Relaxed structures from a DFT study of pyridine adsorbed on hydroxylated wurtzite ZnO(0001), with 5.6 bridging OH per nm²

They can include metastable forms and reference structures, such as a clean host or a free molecule. Learned potentials proposed many of the starting structures, and made any amorphous part.

A slab (C5H17NO54Zn48), relaxed in r2SCAN+rVV10 with the first 54 atoms held:
125
Lattice="11.174 0 0 -5.587 9.677 0 0 0 33" pbc="T T F"
H 0.863 1.576 5
H 6.45 1.576 5
H 0.863 4.802 5
H 6.45 4.801 5
H 0.863 8.027 5
H 6.45 8.027 5
O 0.86 1.577 5.964
O 6.447 1.577 5.964
O 3.672 3.197 5.997
O 9.259 3.197 5.997
O 0.86 4.803 5.964
O 6.447 4.803 5.964
O -1.915 6.423 5.997
O 3.672 6.423 5.997
O 0.86 8.028 5.964
O 6.447 8.029 5.964
O -1.915 9.648 5.997
O 3.672 9.649 5.997
Zn 4.475 1.585 6.592
Zn 10.062 1.585 6.592
Zn 1.898 3.19 6.626
Zn 7.486 3.19 6.626
Zn -1.112 4.81 6.592
Zn 4.475 4.81 6.592
Zn -3.688 6.416 6.626
Zn 1.899 6.416 6.626
Zn -1.112 8.036 6.592
Zn 4.475 8.036 6.592
Zn -3.688 9.642 6.626
Zn 1.898 9.642 6.626
O 4.606 1.587 8.586
O 10.193 1.587 8.586
O 1.752 3.179 8.559
O 7.339 3.179 8.559
O -0.981 4.812 8.586
O 4.606 4.812 8.586
O 1.752 6.405 8.559
O 7.339 6.405 8.559
O -0.981 8.038 8.586
O 4.606 8.038 8.586
O -3.836 9.63 8.559
O 1.752 9.63 8.559
Zn 3.638 3.2 9.166
Zn 9.225 3.2 9.166
Zn -1.949 6.425 9.166
Zn 3.638 6.425 9.166
Zn -1.949 9.651 9.166
Zn 3.638 9.651 9.166
Zn 0.864 1.565 9.272
Zn 6.451 1.565 9.272
Zn 0.864 4.791 9.272
Zn 6.451 4.79 9.272
Zn 0.864 8.016 9.272
Zn 6.451 8.016 9.272
O 9.16 3.213 11.124
O 3.56 6.421 11.117
O 3.624 9.659 11.094
O 0.894 1.591 11.217
O 6.441 1.569 11.233
O 3.607 3.175 11.152
O 0.892 4.788 11.235
O 6.482 4.785 11.238
O -1.996 6.449 11.151
O 0.853 7.988 11.218
O 6.48 7.988 11.218
O -1.99 9.668 11.158
Zn 4.557 8.024 11.643
Zn 10.153 1.604 11.657
Zn -1.025 4.821 11.674
Zn 4.552 4.82 11.661
Zn 4.555 1.582 11.812
Zn -1.034 8.058 11.764
Zn 1.799 9.605 11.827
Zn 7.366 3.158 11.947
Zn -3.832 9.629 11.902
Zn 1.798 3.187 11.973
Zn 1.772 6.407 11.98
Zn 7.374 6.392 11.973
O 10.126 1.648 13.571
O -1.065 4.841 13.601
O 4.548 4.894 13.578
O 4.531 8.06 13.55
O -1.053 8.127 13.721
O 4.576 1.593 13.803
O 1.896 9.553 13.751
O -3.905 9.605 13.876
O 7.369 3.095 13.985
O 1.831 3.179 13.982
O 1.78 6.405 13.987
O 7.374 6.353 14.018
Zn 3.579 0.013 14.34
Zn 9.334 0.008 14.261
Zn 9.299 3.226 14.311
Zn -1.855 6.451 14.335
Zn 3.701 6.48 14.335
Zn 3.749 3.293 14.381
Zn 6.431 1.385 14.506
Zn 0.666 1.584 14.543
Zn 6.283 4.705 14.495
Zn 6.221 7.985 14.51
Zn 0.671 4.804 14.58
Zn 0.749 8.059 14.641
O 10.811 0.084 15.704
O -0.313 3.249 15.696
O -0.345 6.431 15.738
O 5.102 6.679 15.822
O 5.101 3.642 15.879
O 0.666 9.651 15.938
H -3.141 7.758 16.323
N 3.175 0.013 16.421
H 4.843 4.404 16.416
H 4.814 7.262 16.532
H 5.58 0.008 16.62
H 10.581 0.29 16.614
H -0.445 3.307 16.646
H 3.87 1.946 16.711
H -0.463 6.421 16.692
C -3.084 8.655 16.937
C 3.281 1.138 17.146
C -3.683 8.694 18.184
C 2.697 1.263 18.398
H -4.216 7.825 18.548
C 1.994 0.188 18.925
H 2.802 2.191 18.943
H 1.527 0.259 19.9

A slab (C5H17NO54Zn48), relaxed in r2SCAN+rVV10 with the first 54 atoms held:
125
Lattice="11.174 0 0 -5.587 9.677 0 0 0 33" pbc="T T F"
H 0.863 1.576 5
H 6.45 1.576 5
H 0.863 4.802 5
H 6.45 4.801 5
H 0.863 8.027 5
H 6.45 8.027 5
O 0.86 1.577 5.964
O 6.447 1.577 5.964
O 3.672 3.197 5.997
O 9.259 3.197 5.997
O 0.86 4.803 5.964
O 6.447 4.803 5.964
O -1.915 6.423 5.997
O 3.672 6.423 5.997
O 0.86 8.028 5.964
O 6.447 8.029 5.964
O -1.915 9.648 5.997
O 3.672 9.649 5.997
Zn 4.475 1.585 6.592
Zn 10.062 1.585 6.592
Zn 1.898 3.19 6.626
Zn 7.486 3.19 6.626
Zn -1.112 4.81 6.592
Zn 4.475 4.81 6.592
Zn -3.688 6.416 6.626
Zn 1.899 6.416 6.626
Zn -1.112 8.036 6.592
Zn 4.475 8.036 6.592
Zn -3.688 9.642 6.626
Zn 1.898 9.642 6.626
O 4.606 1.587 8.586
O 10.193 1.587 8.586
O 1.752 3.179 8.559
O 7.339 3.179 8.559
O -0.981 4.812 8.586
O 4.606 4.812 8.586
O 1.752 6.405 8.559
O 7.339 6.405 8.559
O -0.981 8.038 8.586
O 4.606 8.038 8.586
O -3.836 9.63 8.559
O 1.752 9.63 8.559
Zn 3.638 3.2 9.166
Zn 9.225 3.2 9.166
Zn -1.949 6.425 9.166
Zn 3.638 6.425 9.166
Zn -1.949 9.651 9.166
Zn 3.638 9.651 9.166
Zn 0.864 1.565 9.272
Zn 6.451 1.565 9.272
Zn 0.864 4.791 9.272
Zn 6.451 4.79 9.272
Zn 0.864 8.016 9.272
Zn 6.451 8.016 9.272
O 9.187 0.013 11.115
O 3.589 3.225 11.13
O -1.996 6.414 11.126
O 3.582 6.457 11.113
O -2.014 9.667 11.143
O 6.438 1.571 11.224
O 9.206 3.151 11.152
O 0.891 4.807 11.225
O 6.489 4.763 11.228
O 0.862 7.991 11.211
O 6.489 8.006 11.231
O 0.889 1.573 11.253
Zn 4.53 1.607 11.711
Zn -1.022 4.796 11.673
Zn 4.559 4.849 11.652
Zn -1.043 8.043 11.683
Zn 4.557 8.066 11.663
Zn 10.173 1.557 11.823
Zn 7.395 3.146 11.927
Zn 7.377 6.381 11.925
Zn 1.78 9.61 11.855
Zn 1.785 3.202 11.951
Zn 1.794 6.41 11.968
Zn -3.821 9.628 11.98
O -1.067 4.806 13.594
O 4.577 4.984 13.566
O -1.1 8.073 13.612
O 4.565 8.179 13.564
O 4.484 1.697 13.66
O 10.209 1.526 13.788
O 1.719 9.582 13.803
O 7.402 3.074 13.961
O 1.834 3.278 13.953
O 7.386 6.303 13.954
O 1.828 6.433 13.959
O -3.827 9.58 14.004
Zn 3.699 0.022 14.323
Zn 3.751 3.388 14.312
Zn -1.867 6.428 14.302
Zn 6.29 1.472 14.415
Zn 9.33 3.186 14.366
Zn 3.75 6.574 14.362
Zn 6.299 7.911 14.44
Zn 3.593 9.642 14.423
Zn 6.315 4.693 14.453
Zn 0.677 8.025 14.536
Zn 0.816 1.702 14.636
Zn 0.671 4.868 14.578
O 5.322 0.075 15.664
O -0.35 3.391 15.733
O -0.308 6.505 15.672
O 5.16 3.641 15.808
O 5.162 6.882 15.823
H 4.675 7.561 16.328
O 3.613 9.178 16.292
H 4.929 4.33 16.444
H 3.175 2.41 16.483
H 5.19 0.201 16.607
N 1.501 1.184 16.57
H -0.416 6.51 16.627
H -0.442 3.36 16.688
H 2.812 9.443 16.75
H 5.459 9.604 16.87
C 2.667 1.634 17.048
C 0.852 0.226 17.252
C 3.24 1.143 18.211
C -4.217 9.348 18.413
H 4.183 1.552 18.552
C 2.585 0.131 18.901
H -4.771 8.565 18.915
H -2.574 9.39 19.805

A slab (C5H17NO54Zn48), relaxed in r2SCAN+rVV10 with the first 54 atoms held:
125
Lattice="11.174 0 0 -5.587 9.677 0 0 0 33" pbc="T T F"
H 0.863 1.576 5
H 6.45 1.576 5
H 0.863 4.802 5
H 6.45 4.801 5
H 0.863 8.027 5
H 6.45 8.027 5
O 0.86 1.577 5.964
O 6.447 1.577 5.964
O 3.672 3.197 5.997
O 9.259 3.197 5.997
O 0.86 4.803 5.964
O 6.447 4.803 5.964
O -1.915 6.423 5.997
O 3.672 6.423 5.997
O 0.86 8.028 5.964
O 6.447 8.029 5.964
O -1.915 9.648 5.997
O 3.672 9.649 5.997
Zn 4.475 1.585 6.592
Zn 10.062 1.585 6.592
Zn 1.898 3.19 6.626
Zn 7.486 3.19 6.626
Zn -1.112 4.81 6.592
Zn 4.475 4.81 6.592
Zn -3.688 6.416 6.626
Zn 1.899 6.416 6.626
Zn -1.112 8.036 6.592
Zn 4.475 8.036 6.592
Zn -3.688 9.642 6.626
Zn 1.898 9.642 6.626
O 4.606 1.587 8.586
O 10.193 1.587 8.586
O 1.752 3.179 8.559
O 7.339 3.179 8.559
O -0.981 4.812 8.586
O 4.606 4.812 8.586
O 1.752 6.405 8.559
O 7.339 6.405 8.559
O -0.981 8.038 8.586
O 4.606 8.038 8.586
O -3.836 9.63 8.559
O 1.752 9.63 8.559
Zn 3.638 3.2 9.166
Zn 9.225 3.2 9.166
Zn -1.949 6.425 9.166
Zn 3.638 6.425 9.166
Zn -1.949 9.651 9.166
Zn 3.638 9.651 9.166
Zn 0.864 1.565 9.272
Zn 6.451 1.565 9.272
Zn 0.864 4.791 9.272
Zn 6.451 4.79 9.272
Zn 0.864 8.016 9.272
Zn 6.451 8.016 9.272
O 9.162 0.013 11.12
O 3.592 3.223 11.138
O 9.215 3.161 11.136
O -1.995 6.418 11.121
O 3.586 6.438 11.122
O -2.024 9.651 11.133
O 0.893 1.574 11.245
O 6.443 1.562 11.218
O 0.9 4.816 11.225
O 6.475 4.766 11.232
O 0.879 8.013 11.224
O 6.472 8.006 11.233
Zn 4.536 1.587 11.685
Zn -1.016 4.801 11.662
Zn 4.556 4.841 11.694
Zn -1.032 8.043 11.675
Zn 4.536 8.068 11.658
Zn 10.169 1.557 11.793
Zn 7.401 3.139 11.903
Zn 1.779 3.202 11.947
Zn 7.378 6.383 11.907
Zn 1.774 9.631 11.936
Zn 1.796 6.422 11.977
Zn -3.825 9.627 11.972
O 4.469 1.625 13.618
O -1.048 4.823 13.581
O 4.571 4.928 13.637
O -1.096 8.061 13.599
O 4.512 8.163 13.56
O 10.216 1.54 13.743
O 7.448 3.085 13.9
O 7.385 6.305 13.937
O 1.711 9.641 13.907
O 1.817 3.267 13.956
O 1.827 6.447 13.975
O -3.854 9.563 13.997
Zn -1.824 3.193 14.332
Zn 3.739 3.294 14.265
Zn -1.868 6.426 14.291
Zn -1.919 9.665 14.329
Zn 6.358 4.673 14.41
Zn 3.749 6.551 14.393
Zn 6.266 7.9 14.4
Zn 3.608 9.665 14.446
Zn 6.232 1.549 14.544
Zn 0.785 1.663 14.621
Zn 0.672 4.878 14.566
Zn 0.656 8.051 14.556
O 5.369 3.292 15.644
O 5.212 0.035 15.706
O -0.358 3.401 15.731
O -0.318 6.509 15.679
O 5.169 6.902 15.821
H 4.757 7.653 16.299
O 4.125 9.4 16.28
N 1.63 1.339 16.535
H 2.347 3.265 16.554
H 5.302 3.434 16.591
H -0.432 6.519 16.633
H 5.072 0.09 16.654
H -0.507 3.386 16.679
H -4.669 9.09 16.714
H 9.189 0.203 16.925
C 1.59 0.148 17.145
C 2.376 2.31 17.071
C 3.134 2.127 18.216
C -3.266 9.557 18.293
H 3.723 2.945 18.611
H -3.33 8.578 18.749
C 3.114 0.883 18.834
H 3.7 0.703 19.728

A slab (C5H17NO54Zn48), relaxed in r2SCAN+rVV10 with the first 54 atoms held:
125
Lattice="11.174 0 0 -5.587 9.677 0 0 0 33" pbc="T T F"
H 0.863 1.576 5
H 6.45 1.576 5
H 0.863 4.802 5
H 6.45 4.801 5
H 0.863 8.027 5
H 6.45 8.027 5
O 0.86 1.577 5.964
O 6.447 1.577 5.964
O 3.672 3.197 5.997
O 9.259 3.197 5.997
O 0.86 4.803 5.964
O 6.447 4.803 5.964
O -1.915 6.423 5.997
O 3.672 6.423 5.997
O 0.86 8.028 5.964
O 6.447 8.029 5.964
O -1.915 9.648 5.997
O 3.672 9.649 5.997
Zn 4.475 1.585 6.592
Zn 10.062 1.585 6.592
Zn 1.898 3.19 6.626
Zn 7.486 3.19 6.626
Zn -1.112 4.81 6.592
Zn 4.475 4.81 6.592
Zn -3.688 6.416 6.626
Zn 1.899 6.416 6.626
Zn -1.112 8.036 6.592
Zn 4.475 8.036 6.592
Zn -3.688 9.642 6.626
Zn 1.898 9.642 6.626
O 4.606 1.587 8.586
O 10.193 1.587 8.586
O 1.752 3.179 8.559
O 7.339 3.179 8.559
O -0.981 4.812 8.586
O 4.606 4.812 8.586
O 1.752 6.405 8.559
O 7.339 6.405 8.559
O -0.981 8.038 8.586
O 4.606 8.038 8.586
O -3.836 9.63 8.559
O 1.752 9.63 8.559
Zn 3.638 3.2 9.166
Zn 9.225 3.2 9.166
Zn -1.949 6.425 9.166
Zn 3.638 6.425 9.166
Zn -1.949 9.651 9.166
Zn 3.638 9.651 9.166
Zn 0.864 1.565 9.272
Zn 6.451 1.565 9.272
Zn 0.864 4.791 9.272
Zn 6.451 4.79 9.272
Zn 0.864 8.016 9.272
Zn 6.451 8.016 9.272
O 3.583 3.241 11.12
O 3.593 6.485 11.14
O -1.956 9.651 11.092
O 3.591 9.675 11.134
O 0.908 1.554 11.21
O 6.472 1.569 11.211
O 9.182 3.219 11.157
O 6.471 4.816 11.224
O -1.995 6.368 11.165
O 0.894 7.99 11.213
O 6.436 7.98 11.227
O 0.839 4.781 11.272
Zn 4.553 1.612 11.644
Zn -1.03 8.012 11.635
Zn 10.164 1.601 11.685
Zn 4.561 4.858 11.665
Zn 4.55 8.089 11.794
Zn -3.772 9.582 11.838
Zn 1.786 3.165 11.93
Zn 7.349 3.192 11.92
Zn -1.051 4.787 11.883
Zn 1.794 6.386 11.93
Zn 1.768 9.619 11.903
Zn 7.371 6.411 12.004
O -1.035 8.066 13.54
O -0.898 1.66 13.606
O 4.518 1.69 13.554
O 4.513 4.955 13.584
O 4.486 8.25 13.746
O -3.657 9.5 13.771
O 1.82 3.106 13.95
O 7.269 3.174 13.905
O -1.064 4.738 13.91
O 1.7 9.577 13.888
O 1.803 6.348 13.961
O 7.389 6.408 14.014
Zn 3.783 0.022 14.276
Zn 3.757 3.304 14.28
Zn 9.184 0.192 14.38
Zn 0.877 1.375 14.379
Zn 9.162 3.062 14.409
Zn -1.863 6.511 14.403
Zn 3.727 6.555 14.355
Zn 6.255 1.533 14.473
Zn 0.815 4.732 14.531
Zn 0.7 7.954 14.453
Zn 6.243 4.827 14.556
Zn 6.291 8.099 14.668
O 5.146 0.296 15.776
O 5.154 3.437 15.768
O 5.232 6.56 15.75
O 0.513 0.116 15.894
O 8.994 1.595 15.859
O -0.466 6.962 15.852
H 10.897 0.343 16.398
H 8.225 1.587 16.438
H 2.258 2.839 16.407
H -0.73 7.724 16.384
H 4.842 0.889 16.472
N 0.581 4.037 16.513
H 4.91 3.866 16.593
H 5.094 6.73 16.686
H -1.112 5.158 16.79
C 1.375 3.071 16.994
C -0.53 4.343 17.2
C 1.1 2.381 18.163
C -0.88 3.695 18.373
H 1.766 1.592 18.485
C -0.054 2.695 18.864
H -1.794 3.973 18.88
H -0.309 2.162 19.772

A slab (C5H17NO54Zn48), relaxed in r2SCAN+rVV10 with the first 54 atoms held:
125
Lattice="11.174 0 0 -5.587 9.677 0 0 0 33" pbc="T T F"
H 0.863 1.576 5
H 6.45 1.576 5
H 0.863 4.802 5
H 6.45 4.801 5
H 0.863 8.027 5
H 6.45 8.027 5
O 0.86 1.577 5.964
O 6.447 1.577 5.964
O 3.672 3.197 5.997
O 9.259 3.197 5.997
O 0.86 4.803 5.964
O 6.447 4.803 5.964
O -1.915 6.423 5.997
O 3.672 6.423 5.997
O 0.86 8.028 5.964
O 6.447 8.029 5.964
O -1.915 9.648 5.997
O 3.672 9.649 5.997
Zn 4.475 1.585 6.592
Zn 10.062 1.585 6.592
Zn 1.898 3.19 6.626
Zn 7.486 3.19 6.626
Zn -1.112 4.81 6.592
Zn 4.475 4.81 6.592
Zn -3.688 6.416 6.626
Zn 1.899 6.416 6.626
Zn -1.112 8.036 6.592
Zn 4.475 8.036 6.592
Zn -3.688 9.642 6.626
Zn 1.898 9.642 6.626
O 4.606 1.587 8.586
O 10.193 1.587 8.586
O 1.752 3.179 8.559
O 7.339 3.179 8.559
O -0.981 4.812 8.586
O 4.606 4.812 8.586
O 1.752 6.405 8.559
O 7.339 6.405 8.559
O -0.981 8.038 8.586
O 4.606 8.038 8.586
O -3.836 9.63 8.559
O 1.752 9.63 8.559
Zn 3.638 3.2 9.166
Zn 9.225 3.2 9.166
Zn -1.949 6.425 9.166
Zn 3.638 6.425 9.166
Zn -1.949 9.651 9.166
Zn 3.638 9.651 9.166
Zn 0.864 1.565 9.272
Zn 6.451 1.565 9.272
Zn 0.864 4.791 9.272
Zn 6.451 4.79 9.272
Zn 0.864 8.016 9.272
Zn 6.451 8.016 9.272
O 3.597 3.201 11.118
O 9.175 3.208 11.133
O -2.007 6.428 11.123
O 3.571 6.426 11.13
O -2.015 9.655 11.117
O 3.574 9.652 11.134
O 0.875 1.556 11.227
O 6.487 1.568 11.228
O 0.887 4.79 11.241
O 6.475 4.797 11.229
O 0.89 8.02 11.233
O 6.463 8.016 11.231
Zn 4.567 1.58 11.659
Zn 10.134 1.586 11.687
Zn -1.036 4.825 11.687
Zn 4.56 4.82 11.676
Zn -1.034 8.045 11.664
Zn 4.548 8.038 11.686
Zn 1.797 3.158 11.916
Zn 7.368 3.185 11.962
Zn 1.777 6.41 11.965
Zn 7.369 6.408 11.963
Zn -3.809 9.623 11.955
Zn 1.774 9.633 11.978
O 4.55 1.6 13.573
O 10.109 1.615 13.619
O 4.522 4.843 13.599
O -1.04 4.879 13.624
O -1.062 8.094 13.576
O 4.501 8.054 13.614
O 1.834 3.114 13.921
O 7.399 3.19 13.964
O 1.761 6.373 14.004
O 7.385 6.409 13.961
O -3.801 9.617 13.961
O 1.773 9.617 13.998
Zn 3.704 0.014 14.31
Zn -1.862 3.249 14.307
Zn 3.752 3.207 14.295
Zn 3.697 6.436 14.337
Zn -1.877 6.49 14.347
Zn 3.696 9.673 14.324
Zn 0.737 4.707 14.426
Zn 0.676 1.545 14.554
Zn 6.252 1.587 14.59
Zn 6.258 4.805 14.578
Zn 0.638 8.018 14.574
Zn 6.247 8.015 14.564
O 10.852 0.013 15.702
O 5.199 0.075 15.739
O 5.299 3.221 15.677
O -0.244 3.29 15.674
O 5.282 6.456 15.689
O -0.483 6.698 15.822
H 5.071 3.311 16.613
H -0.387 3.448 16.612
H 5.138 6.485 16.639
H -0.792 7.236 16.558
H 10.733 0.063 16.654
H 5.027 0.307 16.656
H 2.339 3.522 16.907
H 1.113 5.706 16.907
C 2.739 4.378 17.448
C 2.053 5.587 17.442
N 3.9 4.187 18.084
C 2.606 6.659 18.131
H 2.107 7.622 18.135
C 4.408 5.222 18.755
C 3.804 6.473 18.809
H 5.351 5.043 19.265
H 4.269 7.278 19.366

A slab (H12O54Zn48), relaxed in r2SCAN+rVV10 with the first 54 atoms held:
114
Lattice="11.174 0 0 -5.587 9.677 0 0 0 29" pbc="T T F"
H 0.863 1.576 5
H 6.45 1.576 5
H 0.863 4.802 5
H 6.45 4.801 5
H 0.863 8.027 5
H 6.45 8.027 5
O 0.86 1.577 5.964
O 6.447 1.577 5.964
O 3.672 3.197 5.997
O 9.259 3.197 5.997
O 0.86 4.803 5.964
O 6.447 4.803 5.964
O -1.915 6.423 5.997
O 3.672 6.423 5.997
O 0.86 8.028 5.964
O 6.447 8.029 5.964
O -1.915 9.648 5.997
O 3.672 9.649 5.997
Zn 4.475 1.585 6.592
Zn 10.062 1.585 6.592
Zn 1.898 3.19 6.626
Zn 7.486 3.19 6.626
Zn -1.112 4.81 6.592
Zn 4.475 4.81 6.592
Zn -3.688 6.416 6.626
Zn 1.899 6.416 6.626
Zn -1.112 8.036 6.592
Zn 4.475 8.036 6.592
Zn -3.688 9.642 6.626
Zn 1.898 9.642 6.626
O 4.606 1.587 8.586
O 10.193 1.587 8.586
O 1.752 3.179 8.559
O 7.339 3.179 8.559
O -0.981 4.812 8.586
O 4.606 4.812 8.586
O 1.752 6.405 8.559
O 7.339 6.405 8.559
O -0.981 8.038 8.586
O 4.606 8.038 8.586
O -3.836 9.63 8.559
O 1.752 9.63 8.559
Zn 3.638 3.2 9.166
Zn 9.225 3.2 9.166
Zn -1.949 6.425 9.166
Zn 3.638 6.425 9.166
Zn -1.949 9.651 9.166
Zn 3.638 9.651 9.166
Zn 0.864 1.565 9.272
Zn 6.451 1.565 9.272
Zn 0.864 4.791 9.272
Zn 6.451 4.79 9.272
Zn 0.864 8.016 9.272
Zn 6.451 8.016 9.272
O 3.582 3.191 11.127
O 9.169 3.191 11.127
O -2.005 6.416 11.127
O 3.582 6.416 11.127
O -2.006 9.642 11.126
O 3.581 9.642 11.127
O 0.887 1.573 11.23
O 6.475 1.574 11.23
O 0.888 4.799 11.23
O 6.474 4.799 11.23
O 0.888 8.025 11.23
O 6.474 8.025 11.23
Zn 4.557 1.578 11.675
Zn 10.144 1.578 11.675
Zn -1.03 4.804 11.675
Zn 4.557 4.804 11.675
Zn -1.029 8.03 11.674
Zn 4.557 8.03 11.676
Zn 1.78 3.186 11.956
Zn 7.368 3.187 11.957
Zn 1.781 6.412 11.958
Zn 7.368 6.412 11.956
Zn -3.806 9.638 11.957
Zn 1.78 9.638 11.958
O 4.534 1.571 13.601
O 10.12 1.573 13.602
O -1.053 4.8 13.601
O 4.534 4.797 13.602
O -1.053 8.025 13.6
O 4.533 8.025 13.602
O 1.798 3.185 13.965
O 7.385 3.188 13.966
O 1.797 6.412 13.966
O 7.385 6.413 13.964
O -3.79 9.638 13.966
O 1.796 9.638 13.968
Zn 3.714 3.184 14.305
Zn 9.302 3.187 14.305
Zn -1.872 6.413 14.304
Zn 3.715 6.411 14.306
Zn -1.873 9.636 14.307
Zn 3.713 9.638 14.308
Zn 0.675 1.573 14.565
Zn 6.262 1.574 14.566
Zn 0.676 4.798 14.565
Zn 6.263 4.8 14.564
Zn 0.674 8.025 14.567
Zn 6.262 8.025 14.565
O -0.309 3.186 15.696
O 5.276 3.18 15.696
O -0.311 6.412 15.695
O 5.279 6.408 15.696
O -0.315 9.633 15.699
O 5.275 9.636 15.698
H -0.439 3.186 16.647
H 5.144 3.173 16.647
H -0.443 6.413 16.647
H 5.148 6.404 16.647
H 5.143 9.636 16.649
H -0.448 9.629 16.65
